Relaxed structures from a DFT study of an adlayer of NH3 on Si-terminated TiSi(210) (axes b < c < a)

They can include metastable forms and reference structures, such as a clean host or a free molecule. Learned potentials proposed many of the starting structures, and made any amorphous part.

A slab (H3NSi32Ti32), relaxed in rev-vdW-DF2 with the first 36 atoms held:
68
Lattice="10.9641 0 0 -4.5495 8.8918 0 0 0 25" pbc="T T F"
Si -0.157 1.901 6
Si 4.657 3.206 6
Si -2.432 6.347 6
Si 2.382 7.652 6
Ti 2.087 3.151 6.142
Ti 6.984 4.295 6.142
Ti -0.188 7.597 6.142
Ti 4.709 8.741 6.142
Ti 1.447 0.019 6.636
Ti 6.344 1.162 6.636
Ti -0.828 4.465 6.636
Ti 4.069 5.608 6.636
Si 3.774 1.107 6.778
Si 8.588 2.413 6.778
Si 1.499 5.553 6.778
Si 6.313 6.859 6.778
Si 8.401 0.67 8.426
Si 2.251 1.975 8.426
Si 6.126 5.116 8.426
Si -0.024 6.421 8.426
Ti -0.319 1.92 8.568
Ti 4.578 3.064 8.568
Ti -2.594 6.366 8.568
Ti 2.303 7.51 8.568
Ti 7.73 3.234 9.062
Ti 1.663 4.377 9.062
Ti 5.455 7.68 9.062
Ti -0.612 8.823 9.062
Si 6.182 1.181 9.204
Si -0.907 4.322 9.204
Si 3.907 5.627 9.204
Si -3.182 8.768 9.204
Si -0.155 0.744 10.852
Si 3.72 3.885 10.852
Si -2.43 5.19 10.852
Si 1.445 8.331 10.852
Ti 8.232 0.695 11.048
Ti 2.173 1.824 11.037
Ti 5.954 5.144 11.029
Ti -0.102 6.268 11.035
Ti 5.317 2.004 11.513
Ti -0.752 3.14 11.511
Ti 3.049 6.445 11.508
Ti -3.023 7.586 11.509
Si 7.62 3.14 11.627
Si 1.517 4.344 11.62
Si -0.755 8.794 11.62
Si 5.351 7.575 11.665
Ti 3.579 3.917 13.344
Ti -2.481 5.083 13.345
Ti -0.216 0.641 13.354
Ti 1.314 8.375 13.351
Si 1.304 2.727 13.527
Si 6.172 3.931 13.495
Si -0.959 7.179 13.517
Si 3.901 8.368 13.535
Ti 2.946 0.838 13.759
Ti 7.867 1.911 13.769
Ti 0.65 5.27 13.756
Ti 5.596 6.354 13.921
Si 5.237 1.853 14.194
Si -0.94 3.188 14.195
Si 2.921 6.288 14.159
Si -3.186 7.66 14.169
N 5.585 6.132 16.169
H 4.928 5.404 16.462
H 6.516 5.895 16.521
H 5.296 7.011 16.61

A slab (H6N2Si32Ti32), relaxed in rev-vdW-DF2 with the first 36 atoms held:
72
Lattice="10.9641 0 0 -4.5495 8.8918 0 0 0 25" pbc="T T F"
Si -0.157 1.901 6
Si 4.657 3.206 6
Si -2.432 6.347 6
Si 2.382 7.652 6
Ti 2.087 3.151 6.142
Ti 6.984 4.295 6.142
Ti -0.188 7.597 6.142
Ti 4.709 8.741 6.142
Ti 1.447 0.019 6.636
Ti 6.344 1.162 6.636
Ti -0.828 4.465 6.636
Ti 4.069 5.608 6.636
Si 3.774 1.107 6.778
Si 8.588 2.413 6.778
Si 1.499 5.553 6.778
Si 6.313 6.859 6.778
Si 8.401 0.67 8.426
Si 2.251 1.975 8.426
Si 6.126 5.116 8.426
Si -0.024 6.421 8.426
Ti -0.319 1.92 8.568
Ti 4.578 3.064 8.568
Ti -2.594 6.366 8.568
Ti 2.303 7.51 8.568
Ti 7.73 3.234 9.062
Ti 1.663 4.377 9.062
Ti 5.455 7.68 9.062
Ti -0.612 8.823 9.062
Si 6.182 1.181 9.204
Si -0.907 4.322 9.204
Si 3.907 5.627 9.204
Si -3.182 8.768 9.204
Si -0.155 0.744 10.852
Si 3.72 3.885 10.852
Si -2.43 5.19 10.852
Si 1.445 8.331 10.852
Ti 8.236 0.691 11.046
Ti 2.173 1.824 11.027
Ti 5.956 5.14 11.023
Ti -0.103 6.273 11.045
Ti 5.319 2.006 11.515
Ti -0.746 3.138 11.515
Ti 3.048 6.444 11.511
Ti -3.017 7.59 11.508
Si 7.627 3.136 11.62
Si 1.519 4.346 11.619
Si 5.35 7.57 11.657
Si -0.759 8.806 11.655
Ti -0.218 0.629 13.345
Ti 3.591 3.915 13.336
Ti -2.466 5.072 13.344
Ti 1.323 8.367 13.354
Si 1.314 2.714 13.494
Si 6.188 3.931 13.481
Si -0.953 7.174 13.526
Si 3.905 8.363 13.535
Ti 7.885 1.91 13.761
Ti 0.658 5.264 13.759
Ti 2.955 0.838 13.903
Ti 5.591 6.343 13.902
Si -3.2 7.621 14.143
Si 5.281 1.857 14.182
Si -0.92 3.175 14.206
Si 2.926 6.281 14.166
N 2.741 0.971 16.157
N 5.578 6.07 16.152
H 1.749 1.04 16.399
H 4.96 5.295 16.404
H 3.233 1.788 16.526
H 6.521 5.872 16.496
H 3.122 0.133 16.604
H 5.233 6.916 16.614

A slab (H6N2Si32Ti32), relaxed in rev-vdW-DF2 with the first 36 atoms held:
72
Lattice="10.9641 0 0 -4.5495 8.8918 0 0 0 25" pbc="T T F"
Si -0.157 1.901 6
Si 4.657 3.206 6
Si -2.432 6.347 6
Si 2.382 7.652 6
Ti 2.087 3.151 6.142
Ti 6.984 4.295 6.142
Ti -0.188 7.597 6.142
Ti 4.709 8.741 6.142
Ti 1.447 0.019 6.636
Ti 6.344 1.162 6.636
Ti -0.828 4.465 6.636
Ti 4.069 5.608 6.636
Si 3.774 1.107 6.778
Si 8.588 2.413 6.778
Si 1.499 5.553 6.778
Si 6.313 6.859 6.778
Si 8.401 0.67 8.426
Si 2.251 1.975 8.426
Si 6.126 5.116 8.426
Si -0.024 6.421 8.426
Ti -0.319 1.92 8.568
Ti 4.578 3.064 8.568
Ti -2.594 6.366 8.568
Ti 2.303 7.51 8.568
Ti 7.73 3.234 9.062
Ti 1.663 4.377 9.062
Ti 5.455 7.68 9.062
Ti -0.612 8.823 9.062
Si 6.182 1.181 9.204
Si -0.907 4.322 9.204
Si 3.907 5.627 9.204
Si -3.182 8.768 9.204
Si -0.155 0.744 10.852
Si 3.72 3.885 10.852
Si -2.43 5.19 10.852
Si 1.445 8.331 10.852
Ti 8.233 0.691 11.032
Ti 2.173 1.825 11.039
Ti 5.958 5.137 11.032
Ti -0.102 6.27 11.039
Ti 5.317 1.999 11.513
Ti -0.74 3.142 11.51
Ti 3.043 6.445 11.513
Ti -3.014 7.588 11.51
Si 7.624 3.131 11.616
Si 5.35 7.577 11.616
Si 1.518 4.354 11.66
Si -0.757 8.8 11.66
Ti -0.202 0.607 13.341
Ti 3.609 3.902 13.348
Ti -2.477 5.053 13.341
Ti 1.334 8.348 13.348
Si 1.322 2.705 13.506
Si 6.195 3.909 13.514
Si -0.953 7.151 13.505
Si 3.92 8.355 13.514
Ti 7.876 1.888 13.747
Ti 5.601 6.334 13.747
Ti 2.953 0.818 13.911
Ti 0.678 5.264 13.911
Si 5.281 1.827 14.18
Si -0.935 3.131 14.167
Si 3.006 6.273 14.18
Si -3.21 7.577 14.167
N 2.727 0.951 16.166
N 0.447 5.395 16.166
H 1.733 1.034 16.398
H -0.546 5.501 16.391
H 3.233 1.76 16.534
H 0.969 6.19 16.54
H 3.085 0.107 16.622
H 0.781 4.541 16.621

A slab (H6N2Si32Ti32), relaxed in rev-vdW-DF2 with the first 36 atoms held:
72
Lattice="10.9641 0 0 -4.5495 8.8918 0 0 0 25" pbc="T T F"
Si -0.157 1.901 6
Si 4.657 3.206 6
Si -2.432 6.347 6
Si 2.382 7.652 6
Ti 2.087 3.151 6.142
Ti 6.984 4.295 6.142
Ti -0.188 7.597 6.142
Ti 4.709 8.741 6.142
Ti 1.447 0.019 6.636
Ti 6.344 1.162 6.636
Ti -0.828 4.465 6.636
Ti 4.069 5.608 6.636
Si 3.774 1.107 6.778
Si 8.588 2.413 6.778
Si 1.499 5.553 6.778
Si 6.313 6.859 6.778
Si 8.401 0.67 8.426
Si 2.251 1.975 8.426
Si 6.126 5.116 8.426
Si -0.024 6.421 8.426
Ti -0.319 1.92 8.568
Ti 4.578 3.064 8.568
Ti -2.594 6.366 8.568
Ti 2.303 7.51 8.568
Ti 7.73 3.234 9.062
Ti 1.663 4.377 9.062
Ti 5.455 7.68 9.062
Ti -0.612 8.823 9.062
Si 6.182 1.181 9.204
Si -0.907 4.322 9.204
Si 3.907 5.627 9.204
Si -3.182 8.768 9.204
Si -0.155 0.744 10.852
Si 3.72 3.885 10.852
Si -2.43 5.19 10.852
Si 1.445 8.331 10.852
Ti 8.234 0.691 11.043
Ti 2.171 1.829 11.047
Ti 5.957 5.141 11.027
Ti -0.103 6.269 11.024
Ti 5.316 2.002 11.516
Ti -0.746 3.145 11.509
Ti 3.05 6.448 11.508
Ti -3.018 7.583 11.514
Si 7.621 3.136 11.621
Si -0.753 8.796 11.619
Si 1.512 4.356 11.655
Si 5.356 7.572 11.656
Ti 3.589 3.908 13.345
Ti -2.484 5.073 13.336
Ti 1.327 8.376 13.344
Ti -0.201 0.628 13.352
Si 1.31 2.722 13.535
Si 6.175 3.925 13.494
Si -0.948 7.165 13.483
Si 3.918 8.368 13.525
Ti 2.955 0.832 13.762
Ti 7.859 1.899 13.759
Ti 0.66 5.27 13.903
Ti 5.615 6.352 13.901
Si 2.963 6.289 14.145
Si 5.242 1.847 14.206
Si -0.955 3.149 14.165
Si -3.165 7.647 14.181
N 0.43 5.413 16.153
N 5.597 6.116 16.156
H 5.038 5.299 16.413
H -0.563 5.403 16.401
H 6.545 6.001 16.52
H 0.855 6.274 16.507
H 0.879 4.614 16.61
H 5.179 6.942 16.593

A slab (H9N3Si32Ti32), relaxed in rev-vdW-DF2 with the first 36 atoms held:
76
Lattice="10.9641 0 0 -4.5495 8.8918 0 0 0 25" pbc="T T F"
Si -0.157 1.901 6
Si 4.657 3.206 6
Si -2.432 6.347 6
Si 2.382 7.652 6
Ti 2.087 3.151 6.142
Ti 6.984 4.295 6.142
Ti -0.188 7.597 6.142
Ti 4.709 8.741 6.142
Ti 1.447 0.019 6.636
Ti 6.344 1.162 6.636
Ti -0.828 4.465 6.636
Ti 4.069 5.608 6.636
Si 3.774 1.107 6.778
Si 8.588 2.413 6.778
Si 1.499 5.553 6.778
Si 6.313 6.859 6.778
Si 8.401 0.67 8.426
Si 2.251 1.975 8.426
Si 6.126 5.116 8.426
Si -0.024 6.421 8.426
Ti -0.319 1.92 8.568
Ti 4.578 3.064 8.568
Ti -2.594 6.366 8.568
Ti 2.303 7.51 8.568
Ti 7.73 3.234 9.062
Ti 1.663 4.377 9.062
Ti 5.455 7.68 9.062
Ti -0.612 8.823 9.062
Si 6.182 1.181 9.204
Si -0.907 4.322 9.204
Si 3.907 5.627 9.204
Si -3.182 8.768 9.204
Si -0.155 0.744 10.852
Si 3.72 3.885 10.852
Si -2.43 5.19 10.852
Si 1.445 8.331 10.852
Ti 8.236 0.691 11.036
Ti 2.171 1.828 11.022
Ti 5.96 5.137 11.032
Ti -0.105 6.278 11.042
Ti 5.325 2.008 11.513
Ti -0.744 3.137 11.517
Ti 3.048 6.45 11.515
Ti -3.018 7.59 11.509
Si 1.519 4.354 11.613
Si -0.762 8.809 11.648
Si 7.633 3.127 11.653
Si 5.352 7.572 11.654
Ti -0.212 0.638 13.338
Ti 3.591 3.933 13.334
Ti -2.468 5.082 13.346
Ti 1.313 8.373 13.344
Si 1.324 2.724 13.48
Si 6.19 3.936 13.492
Si -0.955 7.179 13.524
Si 3.902 8.375 13.503
Ti 0.667 5.278 13.754
Ti 2.942 0.838 13.889
Ti 7.89 1.913 13.895
Ti 5.591 6.351 13.895
Si -3.203 7.625 14.149
Si 5.239 1.867 14.157
Si -0.892 3.206 14.192
Si 2.926 6.303 14.178
N 2.703 0.991 16.143
N 7.869 1.639 16.155
N 5.574 6.048 16.151
H 7.404 0.751 16.365
H 1.706 0.999 16.375
H 5.051 5.193 16.359
H 8.822 1.626 16.525
H 3.14 1.848 16.492
H 6.532 5.961 16.5
H 3.137 0.185 16.601
H 7.344 2.39 16.611
H 5.114 6.827 16.628

A slab (H9N3Si32Ti32), relaxed in rev-vdW-DF2 with the first 36 atoms held:
76
Lattice="10.9641 0 0 -4.5495 8.8918 0 0 0 25" pbc="T T F"
Si -0.157 1.901 6
Si 4.657 3.206 6
Si -2.432 6.347 6
Si 2.382 7.652 6
Ti 2.087 3.151 6.142
Ti 6.984 4.295 6.142
Ti -0.188 7.597 6.142
Ti 4.709 8.741 6.142
Ti 1.447 0.019 6.636
Ti 6.344 1.162 6.636
Ti -0.828 4.465 6.636
Ti 4.069 5.608 6.636
Si 3.774 1.107 6.778
Si 8.588 2.413 6.778
Si 1.499 5.553 6.778
Si 6.313 6.859 6.778
Si 8.401 0.67 8.426
Si 2.251 1.975 8.426
Si 6.126 5.116 8.426
Si -0.024 6.421 8.426
Ti -0.319 1.92 8.568
Ti 4.578 3.064 8.568
Ti -2.594 6.366 8.568
Ti 2.303 7.51 8.568
Ti 7.73 3.234 9.062
Ti 1.663 4.377 9.062
Ti 5.455 7.68 9.062
Ti -0.612 8.823 9.062
Si 6.182 1.181 9.204
Si -0.907 4.322 9.204
Si 3.907 5.627 9.204
Si -3.182 8.768 9.204
Si -0.155 0.744 10.852
Si 3.72 3.885 10.852
Si -2.43 5.19 10.852
Si 1.445 8.331 10.852
Ti 8.237 0.688 11.041
Ti 2.171 1.829 11.037
Ti 5.959 5.137 11.021
Ti -0.103 6.274 11.033
Ti 5.318 2.005 11.518
Ti -0.741 3.141 11.512
Ti 3.049 6.447 11.511
Ti -3.012 7.587 11.512
Si 7.628 3.131 11.615
Si 5.356 7.567 11.65
Si 1.514 4.357 11.652
Si -0.757 8.807 11.652
Ti -0.202 0.618 13.343
Ti 3.599 3.908 13.339
Ti -2.47 5.063 13.334
Ti 1.334 8.369 13.346
Si 1.319 2.711 13.505
Si 6.19 3.925 13.479
Si -0.942 7.163 13.493
Si 3.92 8.363 13.524
Ti 7.876 1.897 13.752
Ti 2.962 0.833 13.897
Ti 0.667 5.264 13.896
Ti 5.607 6.34 13.887
Si 5.282 1.853 14.193
Si -0.937 3.137 14.176
Si 2.966 6.285 14.152
Si -3.18 7.608 14.156
N 5.594 6.062 16.142
N 2.735 0.974 16.157
N 0.409 5.42 16.152
H 1.738 1.042 16.381
H 5.03 5.24 16.374
H -0.589 5.528 16.354
H 3.227 1.797 16.512
H 6.546 5.931 16.492
H 0.923 6.228 16.513
H 3.111 0.14 16.613
H 0.738 4.574 16.624
H 5.18 6.88 16.599

A slab (H12N4Si32Ti32), relaxed in rev-vdW-DF2 with the first 36 atoms held:
80
Lattice="10.9641 0 0 -4.5495 8.8918 0 0 0 25" pbc="T T F"
Si -0.157 1.901 6
Si 4.657 3.206 6
Si -2.432 6.347 6
Si 2.382 7.652 6
Ti 2.087 3.151 6.142
Ti 6.984 4.295 6.142
Ti -0.188 7.597 6.142
Ti 4.709 8.741 6.142
Ti 1.447 0.019 6.636
Ti 6.344 1.162 6.636
Ti -0.828 4.465 6.636
Ti 4.069 5.608 6.636
Si 3.774 1.107 6.778
Si 8.588 2.413 6.778
Si 1.499 5.553 6.778
Si 6.313 6.859 6.778
Si 8.401 0.67 8.426
Si 2.251 1.975 8.426
Si 6.126 5.116 8.426
Si -0.024 6.421 8.426
Ti -0.319 1.92 8.568
Ti 4.578 3.064 8.568
Ti -2.594 6.366 8.568
Ti 2.303 7.51 8.568
Ti 7.73 3.234 9.062
Ti 1.663 4.377 9.062
Ti 5.455 7.68 9.062
Ti -0.612 8.823 9.062
Si 6.182 1.181 9.204
Si -0.907 4.322 9.204
Si 3.907 5.627 9.204
Si -3.182 8.768 9.204
Si -0.155 0.744 10.852
Si 3.72 3.885 10.852
Si -2.43 5.19 10.852
Si 1.445 8.331 10.852
Ti 8.237 0.688 11.03
Ti 2.17 1.833 11.031
Ti 5.962 5.133 11.03
Ti -0.105 6.279 11.031
Ti 5.323 2.007 11.516
Ti -0.739 3.141 11.514
Ti 3.049 6.452 11.516
Ti -3.014 7.587 11.514
Si 7.634 3.122 11.647
Si 1.514 4.365 11.646
Si 5.359 7.567 11.647
Si -0.761 8.811 11.646
Ti -0.196 0.625 13.337
Ti 3.598 3.927 13.338
Ti -2.471 5.071 13.337
Ti 1.323 8.373 13.338
Si 1.328 2.722 13.489
Si 6.191 3.93 13.489
Si -0.946 7.168 13.489
Si 3.917 8.376 13.489
Ti 2.947 0.832 13.887
Ti 7.88 1.902 13.884
Ti 0.673 5.278 13.887
Ti 5.606 6.348 13.884
Si 5.24 1.863 14.165
Si -0.909 3.165 14.164
Si 2.965 6.309 14.165
Si -3.183 7.611 14.164
N 2.676 1.011 16.145
N 7.868 1.582 16.144
N 0.401 5.457 16.145
N 5.593 6.028 16.144
H 7.388 0.697 16.33
H 1.677 1.149 16.326
H 5.114 5.143 16.33
H -0.598 5.596 16.326
H 8.828 1.539 16.496
H 3.207 1.81 16.5
H 6.553 5.986 16.496
H 0.934 6.254 16.5
H 2.976 0.16 16.627
H 7.363 2.331 16.624
H 0.7 4.605 16.627
H 5.088 6.777 16.624

A slab (H15N5Si32Ti32), relaxed in rev-vdW-DF2 with the first 36 atoms held:
84
Lattice="10.9641 0 0 -4.5495 8.8918 0 0 0 25" pbc="T T F"
Si -0.157 1.901 6
Si 4.657 3.206 6
Si -2.432 6.347 6
Si 2.382 7.652 6
Ti 2.087 3.151 6.142
Ti 6.984 4.295 6.142
Ti -0.188 7.597 6.142
Ti 4.709 8.741 6.142
Ti 1.447 0.019 6.636
Ti 6.344 1.162 6.636
Ti -0.828 4.465 6.636
Ti 4.069 5.608 6.636
Si 3.774 1.107 6.778
Si 8.588 2.413 6.778
Si 1.499 5.553 6.778
Si 6.313 6.859 6.778
Si 8.401 0.67 8.426
Si 2.251 1.975 8.426
Si 6.126 5.116 8.426
Si -0.024 6.421 8.426
Ti -0.319 1.92 8.568
Ti 4.578 3.064 8.568
Ti -2.594 6.366 8.568
Ti 2.303 7.51 8.568
Ti 7.73 3.234 9.062
Ti 1.663 4.377 9.062
Ti 5.455 7.68 9.062
Ti -0.612 8.823 9.062
Si 6.182 1.181 9.204
Si -0.907 4.322 9.204
Si 3.907 5.627 9.204
Si -3.182 8.768 9.204
Si -0.155 0.744 10.852
Si 3.72 3.885 10.852
Si -2.43 5.19 10.852
Si 1.445 8.331 10.852
Ti 8.235 0.693 11.023
Ti 2.175 1.826 11.021
Ti 5.964 5.136 11.025
Ti -0.108 6.276 11.035
Ti 5.326 2.007 11.519
Ti -0.737 3.134 11.505
Ti 3.044 6.45 11.502
Ti -3.015 7.59 11.504
Si 1.512 4.361 11.636
Si 5.356 7.566 11.63
Si -0.761 8.804 11.646
Si 7.639 3.13 11.654
Ti -0.207 0.624 13.316
Ti 3.594 3.929 13.335
Ti 1.311 8.369 13.338
Si 3.904 8.372 13.45
Si 1.344 2.707 13.458
Si 6.171 3.928 13.473
Ti -2.475 5.049 13.467
Si -0.952 7.161 13.506
Ti 2.95 0.825 13.888
Ti 7.871 1.882 13.873
Ti 0.67 5.253 13.871
Ti 5.584 6.365 13.858
Si -0.876 3.095 14.137
Si 2.949 6.311 14.128
Si -3.207 7.652 14.129
Si 5.238 1.862 14.172
N 8.327 4.997 15.859
H 7.381 4.65 16.043
N 2.631 1.095 16.135
N 7.863 1.465 16.136
H 7.475 0.517 16.193
N 0.612 5.356 16.172
N 5.41 6.35 16.169
H 1.628 1.246 16.282
H -1.965 4.349 16.283
H -2.541 5.938 16.259
H 4.657 7.024 16.341
H 8.815 1.469 16.513
H 3.156 1.911 16.46
H 5.076 5.441 16.507
H 1.559 5.591 16.482
H -0.016 6.107 16.474
H 0.32 4.472 16.599
H 2.918 0.272 16.67
H 7.262 2.076 16.697
H 6.236 6.644 16.699

A slab (H15N5Si32Ti32), relaxed in rev-vdW-DF2 with the first 36 atoms held:
84
Lattice="10.9641 0 0 -4.5495 8.8918 0 0 0 25" pbc="T T F"
Si -0.157 1.901 6
Si 4.657 3.206 6
Si -2.432 6.347 6
Si 2.382 7.652 6
Ti 2.087 3.151 6.142
Ti 6.984 4.295 6.142
Ti -0.188 7.597 6.142
Ti 4.709 8.741 6.142
Ti 1.447 0.019 6.636
Ti 6.344 1.162 6.636
Ti -0.828 4.465 6.636
Ti 4.069 5.608 6.636
Si 3.774 1.107 6.778
Si 8.588 2.413 6.778
Si 1.499 5.553 6.778
Si 6.313 6.859 6.778
Si 8.401 0.67 8.426
Si 2.251 1.975 8.426
Si 6.126 5.116 8.426
Si -0.024 6.421 8.426
Ti -0.319 1.92 8.568
Ti 4.578 3.064 8.568
Ti -2.594 6.366 8.568
Ti 2.303 7.51 8.568
Ti 7.73 3.234 9.062
Ti 1.663 4.377 9.062
Ti 5.455 7.68 9.062
Ti -0.612 8.823 9.062
Si 6.182 1.181 9.204
Si -0.907 4.322 9.204
Si 3.907 5.627 9.204
Si -3.182 8.768 9.204
Si -0.155 0.744 10.852
Si 3.72 3.885 10.852
Si -2.43 5.19 10.852
Si 1.445 8.331 10.852
Ti 8.237 0.692 11.011
Ti 2.169 1.837 11.03
Ti 5.969 5.124 11.027
Ti -0.108 6.284 11.029
Ti 5.333 2.007 11.524
Ti -0.727 3.139 11.506
Ti 3.05 6.457 11.508
Ti -3.012 7.587 11.52
Si 1.513 4.374 11.641
Si 5.369 7.561 11.633
Si -0.764 8.818 11.644
Si 7.663 3.099 11.711
Ti -0.183 0.626 13.335
Ti 3.593 3.956 13.34
Ti -2.469 5.096 13.326
Ti 1.309 8.397 13.336
Si 6.174 3.952 13.441
Si 3.91 8.402 13.389
Si 1.336 2.732 13.48
Si -0.945 7.179 13.489
Ti 2.94 0.836 13.886
Ti 0.672 5.287 13.881
Ti 5.6 6.364 13.877
Si 5.217 1.893 14.193
Ti 7.843 1.912 14.164
Si -0.894 3.162 14.155
Si 2.96 6.352 14.157
Si -3.182 7.611 14.18
H 7.489 4.236 15.776
H 3.311 8.504 15.885
N 8.015 0.601 16.133
N 2.648 1.043 16.143
N 0.413 5.482 16.145
N 7.597 3.284 16.154
N 5.511 6.147 16.173
H 1.646 1.178 16.308
H -0.557 5.769 16.307
H 5.1 5.232 16.381
H 8.968 0.7 16.501
H 3.169 1.853 16.488
H 1.051 6.191 16.517
H 2.947 0.203 16.645
H 0.571 4.589 16.62
H 6.436 6.226 16.606
H 4.895 6.856 16.58
H 6.748 3.066 16.691
H 8.414 3.283 16.773
H 7.34 0.847 16.863

A slab (H18N6Si32Ti32), relaxed in rev-vdW-DF2 with the first 36 atoms held:
88
Lattice="10.9641 0 0 -4.5495 8.8918 0 0 0 25" pbc="T T F"
Si -0.157 1.901 6
Si 4.657 3.206 6
Si -2.432 6.347 6
Si 2.382 7.652 6
Ti 2.087 3.151 6.142
Ti 6.984 4.295 6.142
Ti -0.188 7.597 6.142
Ti 4.709 8.741 6.142
Ti 1.447 0.019 6.636
Ti 6.344 1.162 6.636
Ti -0.828 4.465 6.636
Ti 4.069 5.608 6.636
Si 3.774 1.107 6.778
Si 8.588 2.413 6.778
Si 1.499 5.553 6.778
Si 6.313 6.859 6.778
Si 8.401 0.67 8.426
Si 2.251 1.975 8.426
Si 6.126 5.116 8.426
Si -0.024 6.421 8.426
Ti -0.319 1.92 8.568
Ti 4.578 3.064 8.568
Ti -2.594 6.366 8.568
Ti 2.303 7.51 8.568
Ti 7.73 3.234 9.062
Ti 1.663 4.377 9.062
Ti 5.455 7.68 9.062
Ti -0.612 8.823 9.062
Si 6.182 1.181 9.204
Si -0.907 4.322 9.204
Si 3.907 5.627 9.204
Si -3.182 8.768 9.204
Si -0.155 0.744 10.852
Si 3.72 3.885 10.852
Si -2.43 5.19 10.852
Si 1.445 8.331 10.852
Ti 8.233 0.7 11.016
Ti 2.178 1.826 11.017
Ti 5.959 5.137 11.028
Ti -0.104 6.271 11.028
Ti 5.328 2.003 11.509
Ti -0.735 3.137 11.511
Ti 3.039 6.455 11.493
Ti -3.021 7.587 11.491
Si 1.523 4.36 11.643
Si 5.352 7.566 11.624
Si -0.765 8.801 11.63
Si 7.635 3.132 11.652
Ti -0.209 0.621 13.316
Ti 1.303 8.361 13.316
Si 1.328 2.692 13.448
Si 3.901 8.39 13.422
Ti 3.568 3.937 13.467
Si 6.155 3.922 13.469
Ti -2.489 5.042 13.467
Si -0.967 7.154 13.465
Ti 5.559 6.369 13.848
Ti 2.949 0.8 13.86
Ti 7.87 1.888 13.871
Ti 0.646 5.26 13.856
Si 5.256 1.817 14.136
Si 2.91 6.374 14.109
Si -3.218 7.631 14.098
Si -0.878 3.103 14.155
N 3.465 3.86 15.854
H 7.299 4.519 15.94
N 8.233 4.938 15.878
N 7.892 1.41 16.127
H 2.611 3.348 16.09
N 0.458 5.535 16.143
H 7.495 0.463 16.164
N 2.765 0.751 16.167
H 4.279 3.354 16.224
H -0.391 6.101 16.236
N 5.452 6.585 16.185
H -2.063 4.308 16.336
H 3.406 4.798 16.262
H -2.749 5.854 16.343
H 4.526 7.003 16.338
H 6.171 7.272 16.441
H -1.75 8.642 16.384
H 1.837 1.081 16.454
H 8.854 1.391 16.48
H 1.243 6.087 16.502
H 3.494 1.229 16.705
H 7.315 2.008 16.726
H 0.343 4.679 16.695
H 5.539 5.775 16.807

A slab (H18N6Si32Ti32), relaxed in rev-vdW-DF2 with the first 36 atoms held:
88
Lattice="10.9641 0 0 -4.5495 8.8918 0 0 0 25" pbc="T T F"
Si -0.157 1.901 6
Si 4.657 3.206 6
Si -2.432 6.347 6
Si 2.382 7.652 6
Ti 2.087 3.151 6.142
Ti 6.984 4.295 6.142
Ti -0.188 7.597 6.142
Ti 4.709 8.741 6.142
Ti 1.447 0.019 6.636
Ti 6.344 1.162 6.636
Ti -0.828 4.465 6.636
Ti 4.069 5.608 6.636
Si 3.774 1.107 6.778
Si 8.588 2.413 6.778
Si 1.499 5.553 6.778
Si 6.313 6.859 6.778
Si 8.401 0.67 8.426
Si 2.251 1.975 8.426
Si 6.126 5.116 8.426
Si -0.024 6.421 8.426
Ti -0.319 1.92 8.568
Ti 4.578 3.064 8.568
Ti -2.594 6.366 8.568
Ti 2.303 7.51 8.568
Ti 7.73 3.234 9.062
Ti 1.663 4.377 9.062
Ti 5.455 7.68 9.062
Ti -0.612 8.823 9.062
Si 6.182 1.181 9.204
Si -0.907 4.322 9.204
Si 3.907 5.627 9.204
Si -3.182 8.768 9.204
Si -0.155 0.744 10.852
Si 3.72 3.885 10.852
Si -2.43 5.19 10.852
Si 1.445 8.331 10.852
Ti 8.236 0.695 11.02
Ti 2.172 1.823 11.025
Ti 5.962 5.141 11.02
Ti -0.103 6.269 11.025
Ti 5.321 2.005 11.503
Ti -0.737 3.137 11.49
Ti 3.046 6.451 11.503
Ti -3.012 7.582 11.49
Si 7.636 3.128 11.638
Si 1.512 4.354 11.636
Si 5.361 7.574 11.638
Si -0.763 8.8 11.636
Ti 3.582 3.924 13.334
Ti 1.307 8.37 13.334
Ti -0.213 0.604 13.439
Si 6.162 3.924 13.444
Ti -2.488 5.05 13.439
Si 3.887 8.37 13.444
Si 1.335 2.7 13.475
Si -0.939 7.145 13.474
Ti 7.851 1.898 13.85
Ti 5.576 6.344 13.85
Ti 2.945 0.799 13.873
Ti 0.67 5.245 13.873
Si 5.217 1.864 14.127
Si -0.904 3.14 14.093
Si 2.942 6.31 14.127
Si -3.179 7.586 14.094
N 10.621 0.549 15.837
N 8.344 4.994 15.837
H 9.698 0.16 16.043
H 7.42 4.605 16.041
N 2.836 1.027 16.169
H -0.285 1.498 16.23
N 7.644 1.669 16.166
H -1.911 4.376 16.248
N 0.559 5.474 16.169
H -2.562 5.942 16.231
N 5.369 6.117 16.166
H -4.182 8.825 16.247
H 7.39 0.681 16.289
H 5.115 5.129 16.292
H 2.201 1.797 16.4
H 6.816 2.205 16.446
H -0.077 6.244 16.398
H 4.54 6.654 16.445
H 3.776 1.29 16.479
H 1.498 5.738 16.48
H 2.539 0.18 16.663
H 0.262 4.626 16.662
H 8.425 1.903 16.789
H 6.149 6.352 16.789
